Relaxed structures: amorphous Ni56W24Si20

A learned potential made each cell by melting and quenching, and DFT then relaxed it at 0 K.

A cell of the glass, with its volume free (56 Ni, 20 Si and 24 W atoms), relaxed in r2SCAN:
100
Lattice="10.6455 0 0 0 10.6455 0 0 0 10.6455" pbc="T T T"
Ni 1.814 6.559 0.014
W 2.054 3.961 0.18
Ni 4.225 6.023 0.164
Si 6.322 7.035 0.152
W 5.459 10.305 0.186
Si 10.117 7.245 0.496
Si 3.555 1.712 0.69
Si 2.86 8.321 0.9
Ni 4.555 3.853 1.048
W 9.758 3.063 1.065
W 8.477 5.439 1.278
Ni 9.772 9.342 1.427
W 7.661 1.012 1.49
Ni 7.019 3.46 1.507
Ni 7.582 8.251 1.452
Ni 4.935 8.105 1.562
Ni 1.547 10.28 1.658
Ni 1.169 1.942 1.838
Ni 0.672 5.318 1.905
Ni 5.96 5.832 2.091
Ni 1.022 7.807 2.093
Ni 5.146 1.644 2.2
Si 3.87 10.36 2.191
W 3.132 5.903 2.389
Ni 9.836 0.864 2.62
Ni 6.095 9.874 2.726
W 2.753 3.365 2.825
W 9.42 7.135 3.022
Si 5.528 3.754 3.202
Si 8.392 9.687 3.231
Ni 8.446 2.732 3.331
Si 9.923 4.49 3.404
Ni 2.864 8.734 3.373
Ni 2.489 0.752 3.718
Ni 7.722 4.999 3.652
Si 4.877 7.701 3.71
Ni 7.119 7.691 3.827
W 0.323 9.733 3.881
Ni 6.648 1.267 3.967
Ni 0.19 2.499 4.056
Ni 1.44 5.031 4.273
Si 1.153 7.333 4.291
Ni 4.417 2.004 4.508
Ni 5.665 5.824 4.509
Ni 3.909 4.42 4.698
W 4.574 10.025 4.899
Ni 7.053 9.816 5.048
W 8.85 1.037 5.117
Ni 3.318 6.814 5.101
Ni 9.979 5.994 5.275
W 9.198 8.401 5.339
Ni 2.188 2.844 5.351
Si 1.15 0.847 5.546
W 6.578 3.359 5.506
Ni 9.015 3.828 5.574
Si 7.649 6.08 5.602
W 2.175 9.113 6.017
W 5.713 7.944 6.245
Si 0.635 4.241 6.275
Ni 3.244 0.922 6.447
W 5.949 1.014 6.509
Ni 10.316 10.13 6.516
Si 4.266 3.028 6.645
Ni 10.49 2.213 6.722
Ni 2.811 4.935 6.658
Ni 5.227 5.201 6.775
W 1.149 6.778 6.771
Si 7.77 9.739 7.138
Si 8.197 2.667 7.367
Ni 8.23 7.348 7.382
Ni 7.464 4.956 7.615
Ni 3.643 6.959 7.64
Ni 9.865 5.149 7.75
W 4.401 9.67 7.801
W 2.049 2.809 8.024
Ni 9.138 0.81 8.065
W 1.298 0.211 8.202
Ni 6.104 3.023 8.281
Si 5.869 6.509 8.496
Ni 1.638 5.219 8.65
Si 2.147 8.41 8.586
Ni 6.687 0.483 8.794
W 4.133 1.459 8.822
W 9.596 9.11 8.823
Ni 0.116 7.091 8.908
Ni 6.693 8.636 8.92
W 4.028 4.411 8.969
Ni 10.42 2.795 9.181
Si 8.554 4.284 9.541
Ni 8.298 6.628 9.665
Ni 8.088 2.148 9.836
Ni 4.383 8.128 9.768
Ni 6.387 4.84 10.101
Ni 2.981 10.173 10.131
Ni 1.673 1.588 10.232
Ni 10.496 5.114 10.261
Ni 0.883 9.003 10.346
W 10.067 0.582 10.478
Ni 5.793 2.206 10.507
Si 7.926 9.828 10.466

A cell of the glass, with its volume free (56 Ni, 20 Si and 24 W atoms), relaxed in r2SCAN:
100
Lattice="10.6673 0 0 0 10.6673 0 0 0 10.6673" pbc="T T T"
Ni 1.612 6.629 0.047
Ni 8.345 6.97 0.002
Si 5.863 3.596 0.089
Ni 7.888 4.484 0.11
Ni 0.299 8.976 0.359
W 0.955 2.29 0.649
W 3.577 4.508 0.646
Si 8.276 10.052 0.845
Ni 3.318 0.958 0.935
W 2.801 9.077 1.131
W 7.449 1.97 1.151
W 6.055 5.973 1.355
W 5.697 10.574 1.427
Ni 9.498 3.434 1.537
Ni 1.186 4.583 1.511
Si 10.423 7.149 1.513
Ni 1.276 0.189 1.912
Ni 9.711 1.01 1.878
Ni 4.912 2.522 1.911
Ni 8.676 5.732 2.054
W 3.079 6.505 2.18
W 7.424 8.014 2.348
Si 4.899 8.384 2.322
Ni 9.824 9.319 2.472
Ni 2.576 2.463 2.647
Ni 6.758 4.005 2.811
Ni 7.774 10.549 2.995
Si 4.32 4.379 3.113
Ni 1.396 8.691 3.139
Ni 0.226 2.532 3.201
W 3.657 0.042 3.282
Ni 0.927 6.199 3.287
Si 6.206 1.457 3.518
Ni 8.393 2.285 3.458
Ni 5.26 6.611 3.546
Si 1.672 4.204 3.783
Ni 9.631 7.268 3.773
W 9.404 4.472 3.994
Si 9.725 0.61 4.126
Ni 1.34 0.624 4.163
Ni 5.841 9.571 4.213
Ni 3.592 8.249 4.28
W 7.522 6.191 4.519
Si 8.192 8.928 4.65
Ni 3.077 5.785 4.696
Ni 3.503 3.226 5.007
Ni 10.413 9.296 5
Ni 5.358 4.814 5.076
Si 1.216 7.492 5.097
Ni 7.691 0.543 5.35
W 7.13 3.284 5.439
Ni 5.178 1.194 5.452
Ni 1.112 2.792 5.481
Ni 0.479 5.356 5.548
Ni 2.149 9.584 5.592
Si 2.917 1.094 5.742
Ni 9.438 2.402 5.691
Si 4.981 7.013 5.727
Ni 6.786 8.321 6.275
Ni 8.865 4.7 6.421
W 9.337 7.147 6.41
W 0.287 0.582 6.496
W 4.397 9.605 6.469
Si 2.368 4.602 6.597
Ni 2.845 7.112 6.728
Si 4.984 3.224 6.79
Ni 6.737 5.858 6.937
Ni 8.96 9.588 6.993
Ni 0.683 8.58 7.13
Si 6.844 1.221 7.264
Ni 2.626 2.569 7.398
W 10.587 3.642 7.668
Ni 2.315 10.652 7.807
Ni 4.62 1.091 7.85
Ni 9.086 1.289 7.93
W 0.825 6.031 8.094
W 4.97 7.71 8.143
W 7.248 3.525 8.214
Ni 6.395 9.862 8.165
Si 7.643 7.677 8.341
Ni 8.663 5.634 8.587
Ni 0.747 1.712 8.808
Si 0.028 9.953 8.782
Ni 4.457 3.665 8.878
Si 3.352 5.769 8.881
W 2.326 8.288 8.988
Ni 10.099 7.673 9.127
W 6.039 5.739 9.406
Ni 8.484 9.449 9.415
Si 2.994 1.855 9.512
Ni 1.904 3.962 9.461
Ni 7.369 0.916 9.621
W 4.2 9.942 9.689
Si 9.247 2.784 9.77
Ni 1.709 0.006 10.167
Ni 5.185 1.597 10.203
Ni 9.812 0.663 10.299
W 10.306 5.113 10.321
W 6.279 8.455 10.51
Ni 4.077 7.125 10.609

A cell of the glass, with its volume free (56 Ni, 20 Si and 24 W atoms), relaxed in r2SCAN:
100
Lattice="10.6624 0 0 0 10.6624 0 0 0 10.6624" pbc="T T T"
Ni 5.197 6.55 0.121
Ni 0.284 2.387 0.191
Ni 4.117 0.472 0.272
Ni 9.518 4.315 0.336
W 2.354 7.029 0.252
Si 4.617 8.822 0.339
W 6.763 0.081 0.357
Si 7.225 5.324 0.396
Ni 3.157 2.7 0.569
Ni 1.42 4.498 0.668
Si 8.363 8.795 0.714
Si 1.885 0.795 0.776
Si 10.572 6.263 0.925
W 10.165 10.512 0.884
Ni 6.88 2.978 0.993
Ni 3.685 5.066 1.23
Ni 2.823 9.426 1.592
Ni 8.458 6.807 1.679
Ni 6.367 8.176 1.673
Ni 0.681 8.277 1.778
Si 5.432 1.42 1.93
W 8.912 1.975 1.972
Ni 4.053 7.305 2.153
Ni 8.389 4.535 2.407
Ni 0.769 2.017 2.533
Si 10.621 4.171 2.476
W 5.892 5.593 2.513
Ni 1.622 6.098 2.549
Si 2.428 3.643 2.557
Ni 3.225 1.219 2.73
Ni 4.729 3.341 2.731
W 7.584 10.602 2.832
Ni 1.221 10.341 2.958
W 4.846 9.616 3.07
Ni 9.542 8.898 3.174
Ni 10.08 6.322 3.491
Si 7.573 7.824 3.515
Ni 3.566 5.331 3.632
W 7.057 2.996 3.676
W 2.359 8.153 3.749
Si 9.956 0.487 3.87
Ni 9.641 2.979 4.237
Ni 7.71 5.693 4.355
W 5.34 1.14 4.463
Ni 1.195 4.428 4.516
W 5.283 7.269 4.554
Ni 1.054 1.741 4.902
W 3.213 2.801 4.883
Ni 2.878 10.592 4.853
Ni 6.77 9.439 4.978
Ni 8.033 1.184 5.113
W 5.424 4.462 5.139
Ni 0.523 9.453 5.07
Si 9.91 5.143 5.489
Ni 0.887 7.031 5.524
W 9.036 7.604 5.576
Si 2.9 5.76 5.663
Ni 7.992 3.832 5.915
Si 4.697 9.753 5.865
Ni 3.158 7.943 6.047
Ni 10.018 0.756 6.35
Si 6.419 2.324 6.363
Si 8.442 9.815 6.436
Si 7.033 6.061 6.493
Ni 10.282 3.195 6.635
Si 1.606 0.462 6.664
Ni 4.15 1.277 6.868
Ni 6.566 0.259 7.007
Ni 3.556 4.065 6.959
Ni 1.247 4.975 7.062
Ni 4.677 6.247 7.122
Ni 1.82 2.555 7.184
W 6.131 8.304 7.318
W 0.088 9.17 7.494
Ni 2.922 9.61 7.482
Si 10.484 6.715 7.632
Ni 8.398 1.968 7.727
Ni 8.906 5.193 7.694
W 5.817 4.127 7.849
Ni 8.44 7.794 8.044
Ni 1.909 7.285 8.248
Ni 6.586 6.184 8.817
W 4.985 10.203 8.797
Ni 2.637 0.971 8.901
Ni 3.984 2.783 8.923
Si 9.875 3.38 8.884
Ni 4.177 7.785 8.939
W 0.111 0.73 8.969
W 8.384 10.181 8.954
W 6.251 1.82 9.175
W 3.379 5.331 9.224
Si 1.743 3.343 9.311
Ni 7.688 3.915 9.406
Ni 0.505 5.456 9.369
Ni 6.654 8.38 9.815
W 2.09 9.403 9.802
Ni 8.82 6.39 9.9
W 10.46 8.272 9.882
Ni 8.643 1.774 10.206
Ni 5.307 4.154 10.337

A cell of the glass, with its volume free (56 Ni, 20 Si and 24 W atoms), relaxed in r2SCAN:
100
Lattice="10.6427 0 0 0 10.6427 0 0 0 10.6427" pbc="T T T"
Ni 9.347 7.937 0.117
Ni 6.458 0.158 0.28
Ni 0.021 0.668 0.377
Ni 4.406 1.365 0.479
Si 6.581 2.457 0.619
Ni 6.559 4.684 0.572
Si 8.914 5.553 0.634
W 0.956 8.952 0.703
W 2.07 2.216 0.806
Ni 0.578 6.564 0.801
Ni 0.285 4.243 1.167
Ni 7.022 6.94 1.219
Si 3.217 10.272 1.163
Ni 8.628 3.32 1.425
Ni 2.535 4.782 1.476
W 5.048 8.56 1.474
Ni 8.413 0.945 1.648
Ni 4.835 5.919 1.752
Ni 2.751 7.248 1.755
W 7.509 9.231 1.956
W 4.68 3.408 2.315
Ni 9.87 9.703 2.288
Ni 1.349 0.131 2.445
Ni 10.637 2.132 2.466
W 9.451 7.085 2.585
W 6.089 1.134 2.8
Ni 3.505 1.235 2.849
W 7.512 5.109 2.858
Si 1.981 3.179 3.111
Ni 0.887 5.685 3.132
Ni 1.021 8.249 3.089
Ni 3.215 9.443 3.24
Si 9.823 4.14 3.371
Si 3.195 5.507 3.514
Ni 8.385 2.145 3.726
Ni 4.324 7.457 3.7
W 7.046 7.536 3.865
Si 10.29 0.528 4.091
Ni 5.528 9.677 4.061
Ni 8.066 10.433 4.054
Si 6.439 3.28 4.185
Ni 5.297 5.277 4.188
Ni 1.872 1.467 4.667
W 9.649 8.505 4.704
W 3.99 2.995 4.908
Ni 9.259 5.938 4.893
Ni 1.301 9.775 4.864
Ni 1.827 4.413 5.023
Si 3.803 0.326 5.098
Ni 10.516 2.696 5.068
W 1.462 6.989 5.177
Si 7.019 5.607 5.506
W 6.366 1.225 5.578
Ni 8.327 3.666 5.558
Ni 3.238 8.614 5.607
Ni 5.452 7.679 5.793
Si 7.091 9.416 5.802
Ni 3.677 5.897 5.88
Si 8.806 1.295 6.138
Si 10.64 4.74 6.276
Ni 5.89 3.787 6.412
Ni 7.895 7.474 6.527
Ni 0.289 0.625 6.583
Ni 5.005 9.919 6.78
W 1.932 2.746 6.854
Ni 10.357 6.996 6.925
Si 1.001 8.978 6.978
Ni 9.182 9.57 6.954
Ni 4.467 1.706 7.09
Ni 2.646 10.572 7.273
Ni 5.797 6.049 7.427
Ni 1.772 5.587 7.454
W 8.438 5.168 7.551
Ni 7.452 2.489 7.672
W 9.894 2.932 7.836
W 3.896 4.295 7.869
W 3.527 7.624 7.889
Si 6.121 8.194 7.998
W 7.151 10.628 8.184
Si 9.006 7.941 8.543
Si 0.852 1.28 8.761
Ni 6.218 4.312 8.875
Si 3.329 1.838 9.011
Ni 1.068 7.745 8.988
Ni 10.509 9.817 9.041
Ni 5.732 1.926 9.183
W 10.477 5.505 9.167
Ni 1.613 3.649 9.275
W 4.744 9.982 9.29
Ni 7.619 6.368 9.514
Ni 8.382 3.972 9.733
Ni 2.213 10.587 9.814
Ni 8.283 1.606 9.852
W 2.606 5.955 9.928
W 5.112 6.688 9.968
Ni 6.938 8.65 10.068
Si 10.24 2.786 10.346
Ni 3.11 8.405 10.302
W 4.22 3.901 10.398
Si 8.723 10.119 10.43

A cell of the glass, with its volume free (56 Ni, 20 Si and 24 W atoms), relaxed in r2SCAN:
100
Lattice="10.6566 0 0 0 10.6566 0 0 0 10.6566" pbc="T T T"
W 4.033 2.628 0.13
Ni 5.501 4.906 0.134
Ni 2.971 7.587 0.147
W 10.511 10.116 0.222
W 1.535 3.558 0.294
W 9.403 7.169 0.39
Ni 8.603 2.345 0.507
Si 6.288 9.505 0.608
Ni 4.43 0.205 0.674
Si 6.412 2.958 1.059
W 8.028 4.991 1.118
Si 0.968 7.817 1.383
Si 4.541 6.421 1.536
Ni 2.324 9.72 1.548
Ni 6.912 7.219 1.649
Ni 8.373 9.277 1.559
Ni 6.881 0.74 1.707
Ni 0.483 1.475 1.732
Ni 10.622 5.413 1.655
Ni 2.279 5.82 1.824
Ni 4.77 8.599 2.011
Si 9.071 0.716 2.096
Si 9.886 3.324 2.082
Ni 2.787 1.642 2.152
W 3.882 4.062 2.25
Ni 5.169 2.005 2.72
Ni 6.187 4.894 2.83
Ni 0.139 9.713 2.808
Si 4.206 10.617 2.857
Ni 7.739 2.893 2.98
Ni 1.35 3.672 3.002
W 9.34 7.486 3.035
W 2.563 7.847 3.425
Si 6.779 8.724 3.385
Ni 9.106 4.958 3.5
Si 0.608 5.769 3.821
Ni 4.845 6.663 3.869
Ni 8.607 10.076 3.952
Ni 2.343 10.325 4.031
Si 6.892 1.138 4.143
Si 1.277 1.654 4.127
Ni 9.722 1.73 4.059
Ni 7.415 6.619 4.174
Ni 3.301 2.703 4.262
Ni 2.825 5.266 4.375
Ni 4.506 9.029 4.461
Ni 5.831 3.207 4.711
Ni 0.418 8.048 4.664
Ni 4.736 0.83 4.93
Si 7.647 4.576 5.08
Ni 10.438 3.831 5.218
Ni 6.61 9.953 5.446
W 0.198 10.389 5.48
Si 4.949 5.107 5.628
Si 6.08 7.727 5.606
Ni 8.036 2.481 5.749
Ni 9.907 6.161 5.748
Si 1.908 3.448 5.896
Si 1.708 6.535 5.895
Ni 2.365 8.971 5.978
W 8.707 8.442 6.064
Si 8.525 0.386 6.172
Ni 2.58 1.032 6.161
Ni 3.997 7.184 6.314
Ni 4.152 2.974 6.418
Ni 7.55 6.29 6.722
W 10.604 1.948 6.891
W 4.483 9.851 6.861
Ni 6.49 3.978 7.049
W 5.914 1.479 7.12
Ni 3.119 5.002 7.102
Si 0.49 8.477 7.061
W 8.948 4.281 7.434
Ni 6.122 7.923 7.801
Ni 7.136 10.188 7.849
W 0.748 4.796 7.942
Ni 2 7.039 8.038
W 1.486 0.064 8.13
Ni 5.193 5.701 8.14
W 9.688 6.937 8.329
W 9.667 10.06 8.338
W 8.339 1.869 8.419
W 2.261 2.713 8.419
Ni 3.917 0.913 8.642
Si 4.03 7.664 8.636
Ni 4.836 3.371 8.659
W 7.379 5.927 9.273
Ni 5.173 9.585 9.271
Ni 10.585 1.735 9.624
Ni 7.114 3.558 9.584
Ni 0.91 8.475 9.574
W 7.815 8.499 9.555
Ni 6.092 1.3 9.736
W 3.21 5.163 9.755
Si 2.976 9.695 9.939
W 9.748 4.319 9.953
Ni 0.942 6.102 10.168
Ni 8.191 0.178 10.318
Ni 5.492 7.346 10.3
Ni 2.05 1.025 10.514

A cell of the glass, with its volume free (56 Ni, 20 Si and 24 W atoms), relaxed in r2SCAN:
100
Lattice="10.6604 0 0 0 10.6604 0 0 0 10.6604" pbc="T T T"
Ni 10.224 2.787 0.023
Si 1.343 7.267 0.094
Ni 9.784 6.868 0.156
Ni 7.845 2.755 0.311
Ni 4.469 7.181 0.304
Ni 2.314 9.291 0.299
Si 7.452 6.62 0.484
Ni 3.26 0.9 0.619
Ni 6.539 0.253 0.686
W 9.185 0.523 0.684
Ni 6.334 4.663 0.651
Ni 8.396 8.792 0.702
Ni 2.582 5.387 0.825
Ni 9.127 4.855 1.245
Si 5.939 2.507 1.439
Ni 3.777 3.25 1.389
Ni 1.295 2.316 1.657
Ni 6.382 8.242 1.928
W 0.1 8.801 1.925
Ni 4.049 9.459 2.037
Si 4.424 5.731 2.115
Ni 2.686 7.476 2.055
Si 9.609 2.819 2.168
W 0.563 6.104 2.406
Ni 8.702 7.047 2.43
W 1.867 0.003 2.557
Ni 4.555 1.234 2.604
Ni 7.57 3.734 2.726
Ni 7.506 1.297 2.789
Ni 6.508 5.898 2.802
Si 5.938 10.233 2.989
Ni 10.175 0.866 3.053
Ni 2.625 4.789 3.11
W 8.435 9.584 3.076
Si 2.829 2.393 3.378
Si 9.357 4.978 3.595
Ni 4.672 7.737 3.581
Ni 0.725 3.593 3.651
W 5.119 3.745 3.74
Si 7.258 7.401 4.261
Si 9.959 7.612 4.252
W 1.854 8.075 4.306
W 3.528 10.142 4.464
Ni 9.393 2.797 4.564
Si 7.269 2.712 4.778
Ni 3.419 6.054 4.832
Ni 1.441 1.462 4.87
W 0.106 10.027 4.906
Ni 8.215 0.557 5.05
Ni 7.673 4.864 4.974
Ni 6.187 9.313 4.977
W 5.405 1.251 5.055
Ni 5.748 6.084 5.242
W 0.602 5.648 5.3
W 3.128 3.696 5.506
Ni 8.475 8.813 5.527
Si 4.366 7.936 5.833
Si 0.602 3.243 6.016
Ni 5.726 3.649 6.273
Ni 8.825 6.555 6.346
Ni 3.314 1.198 6.379
Ni 10.126 1.403 6.425
Ni 2.338 9.498 6.558
W 10.656 8.201 6.761
Ni 4.743 9.937 6.826
Ni 9.333 4.21 6.86
W 2.253 6.893 6.879
Si 6.962 10.545 6.87
Ni 7.779 2.152 7.001
Si 7.142 5.284 7.22
W 6.594 7.953 7.292
W 4.49 5.586 7.382
Ni 9.112 10.095 7.355
Ni 5.419 1.612 7.575
Ni 1.877 4.453 7.685
Si 0.688 10.564 7.73
Ni 1.509 2.005 7.808
Si 3.774 3.041 7.956
W 0.042 6.19 8.371
W 4.253 8.051 8.512
Si 10.616 3.479 8.585
W 3.221 0.192 8.74
Ni 1.761 8.577 8.717
Ni 9.477 1.42 8.82
Ni 6.432 3.682 8.76
Ni 8.467 7.445 8.792
Ni 5.727 10.399 8.939
Si 7.184 1.52 9.197
Ni 6.258 6.117 9.223
Ni 2.581 6.219 9.252
Ni 7.992 10.051 9.384
W 8.619 4.858 9.463
W 10.222 9.09 9.655
W 4.321 4.65 9.91
Ni 4.935 2.094 9.989
Ni 6.426 8.357 10.001
W 2.237 2.975 10.05
W 0.949 0.567 10.23
Ni 0.547 4.93 10.463
Si 4.6 9.596 10.629
